Relaxed surfaces of AgCuPd2 (P63/mmc)

Miller indices refer to the conventional cell with roughly a = 2.8 Å, c = 17.6 Å. A slab's termination, or an adsorbate's site, needn't be the most stable one. Unless it was free, the lattice is the bulk crystal's, which may come from another functional.

A (0001) slab (2 Ag, 2 Cu and 4 Pd atoms), relaxed in RPBE with the first 4 atoms held:
8
Lattice="2.8272 0 0 -1.4136 2.4484 0 0 0 30.0781" pbc="T T F"
Pd 0 1.632 11.43
Ag 0 0 13.836
Pd 1.414 0.816 16.242
Cu 0 1.632 18.357
Pd 0 1.632 7.225
Cu 1.414 0.816 9.322
Pd 1.414 0.816 20.473
Ag 0 0 22.872

A (0001) slab with O added as an adsorbate (8 Ag, 8 Cu, 1 O and 16 Pd atoms), relaxed in RPBE with the first 24 atoms held:
33
Lattice="5.6544 0 0 -2.8272 4.8968 0 0 0 30.0781" pbc="T T F"
Ag 0 0 5.956
Ag 2.827 0 5.956
Ag -1.414 2.448 5.956
Ag 1.414 2.448 5.956
Pd 1.414 0.816 8.355
Pd 4.241 0.816 8.355
Pd 0 3.265 8.355
Pd 2.827 3.265 8.355
Cu 0 1.632 10.471
Cu 2.827 1.632 10.471
Cu -1.414 4.081 10.471
Cu 1.414 4.081 10.471
Pd 1.414 0.816 12.586
Pd 4.241 0.816 12.586
Pd 0 3.265 12.586
Pd 2.827 3.265 12.586
Ag 0 0 14.992
Ag 2.827 0 14.992
Ag -1.414 2.448 14.992
Ag 1.414 2.448 14.992
Pd 0 1.632 17.398
Pd 2.827 1.632 17.398
Pd -1.414 4.081 17.398
Pd 1.414 4.081 17.398
Cu 1.418 0.819 19.512
Cu 4.236 0.819 19.512
Cu 0 3.265 19.511
Cu 2.827 3.259 19.512
Pd 2.827 1.632 21.609
Pd 0 1.7 21.64
Pd -1.355 4.047 21.64
Pd 1.355 4.047 21.64
O 0 0 22.723

A (0001) slab with O added as an adsorbate (8 Ag, 8 Cu, 1 O and 16 Pd atoms), relaxed in RPBE with the first 24 atoms held:
33
Lattice="5.6544 0 0 -2.8272 4.8968 0 0 0 30.0781" pbc="T T F"
Ag 0 0 5.956
Ag 2.827 0 5.956
Ag -1.414 2.448 5.956
Ag 1.414 2.448 5.956
Pd 1.414 0.816 8.355
Pd 4.241 0.816 8.355
Pd 0 3.265 8.355
Pd 2.827 3.265 8.355
Cu 0 1.632 10.471
Cu 2.827 1.632 10.471
Cu -1.414 4.081 10.471
Cu 1.414 4.081 10.471
Pd 1.414 0.816 12.586
Pd 4.241 0.816 12.586
Pd 0 3.265 12.586
Pd 2.827 3.265 12.586
Ag 0 0 14.992
Ag 2.827 0 14.992
Ag -1.414 2.448 14.992
Ag 1.414 2.448 14.992
Pd 0 1.632 17.398
Pd 2.827 1.632 17.398
Pd -1.414 4.081 17.398
Pd 1.414 4.081 17.398
Cu 1.414 0.827 19.514
Cu 4.241 0.816 19.505
Cu 0.009 3.259 19.514
Cu 2.818 3.259 19.514
Pd -1.414 4.081 21.593
Pd 0.056 1.664 21.659
Pd 2.771 1.664 21.659
Pd 1.414 4.016 21.659
O 4.241 0.816 22.745

A (0001) slab with OH added as an adsorbate (8 Ag, 8 Cu, 1 H, 1 O and 16 Pd atoms), relaxed in RPBE with the first 24 atoms held:
34
Lattice="5.6544 0 0 -2.8272 4.8968 0 0 0 30.0781" pbc="T T F"
Ag 0 0 5.956
Ag 2.827 0 5.956
Ag -1.414 2.448 5.956
Ag 1.414 2.448 5.956
Pd 1.414 0.816 8.355
Pd 4.241 0.816 8.355
Pd 0 3.265 8.355
Pd 2.827 3.265 8.355
Cu 0 1.632 10.471
Cu 2.827 1.632 10.471
Cu -1.414 4.081 10.471
Cu 1.414 4.081 10.471
Pd 1.414 0.816 12.586
Pd 4.241 0.816 12.586
Pd 0 3.265 12.586
Pd 2.827 3.265 12.586
Ag 0 0 14.992
Ag 2.827 0 14.992
Ag -1.414 2.448 14.992
Ag 1.414 2.448 14.992
Pd 0 1.632 17.398
Pd 2.827 1.632 17.398
Pd -1.414 4.081 17.398
Pd 1.414 4.081 17.398
Cu 4.241 0.833 19.523
Cu 1.414 0.874 19.534
Cu 0.009 3.223 19.501
Cu 2.818 3.223 19.501
Pd -1.414 4.078 21.53
Pd 1.414 4.039 21.577
Pd 0.032 1.598 21.68
Pd 2.796 1.598 21.68
O 4.241 1.675 23.303
H -1.414 2.564 23.703

A (0001) slab with OH added as an adsorbate (8 Ag, 8 Cu, 1 H, 1 O and 16 Pd atoms), relaxed in RPBE with the first 24 atoms held:
34
Lattice="5.6544 0 0 -2.8272 4.8968 0 0 0 30.0781" pbc="T T F"
Pd 0 1.632 5.975
Pd 2.827 1.632 5.975
Pd -1.414 4.081 5.975
Pd 1.414 4.081 5.975
Cu 1.414 0.816 8.072
Cu 4.241 0.816 8.072
Cu 0 3.265 8.072
Cu 2.827 3.265 8.072
Pd 0 1.632 10.18
Pd 2.827 1.632 10.18
Pd -1.414 4.081 10.18
Pd 1.414 4.081 10.18
Ag 0 0 12.586
Ag 2.827 0 12.586
Ag -1.414 2.448 12.586
Ag 1.414 2.448 12.586
Pd 1.414 0.816 14.992
Pd 4.241 0.816 14.992
Pd 0 3.265 14.992
Pd 2.827 3.265 14.992
Cu 0 1.632 17.107
Cu 2.827 1.632 17.107
Cu -1.414 4.081 17.107
Cu 1.414 4.081 17.107
Pd 1.405 0.821 19.208
Pd 4.249 0.821 19.208
Pd 0 3.255 19.208
Pd 2.827 3.265 19.277
Ag 2.827 0.001 21.513
Ag 1.44 2.464 21.648
Ag 4.215 2.464 21.648
Ag 2.827 4.867 21.648
O 0 1.635 23.283
H 0 1.644 24.255

A (0001) slab with OH added as an adsorbate (8 Ag, 8 Cu, 1 H, 1 O and 16 Pd atoms), relaxed in RPBE with the first 24 atoms held:
34
Lattice="5.6544 0 0 -2.8272 4.8968 0 0 0 30.0781" pbc="T T F"
Pd 0 1.632 5.975
Pd 2.827 1.632 5.975
Pd -1.414 4.081 5.975
Pd 1.414 4.081 5.975
Cu 1.414 0.816 8.072
Cu 4.241 0.816 8.072
Cu 0 3.265 8.072
Cu 2.827 3.265 8.072
Pd 0 1.632 10.18
Pd 2.827 1.632 10.18
Pd -1.414 4.081 10.18
Pd 1.414 4.081 10.18
Ag 0 0 12.586
Ag 2.827 0 12.586
Ag -1.414 2.448 12.586
Ag 1.414 2.448 12.586
Pd 1.414 0.816 14.992
Pd 4.241 0.816 14.992
Pd 0 3.265 14.992
Pd 2.827 3.265 14.992
Cu 0 1.632 17.107
Cu 2.827 1.632 17.107
Cu -1.414 4.081 17.107
Cu 1.414 4.081 17.107
Pd 1.422 0.821 19.227
Pd 4.233 0.821 19.228
Pd 0 3.264 19.214
Pd 2.827 3.255 19.227
Ag 0 0 21.554
Ag 2.827 0.026 21.637
Ag 1.437 2.435 21.636
Ag 4.218 2.435 21.637
O -0.003 3.266 23.296
H -0.024 3.275 24.267
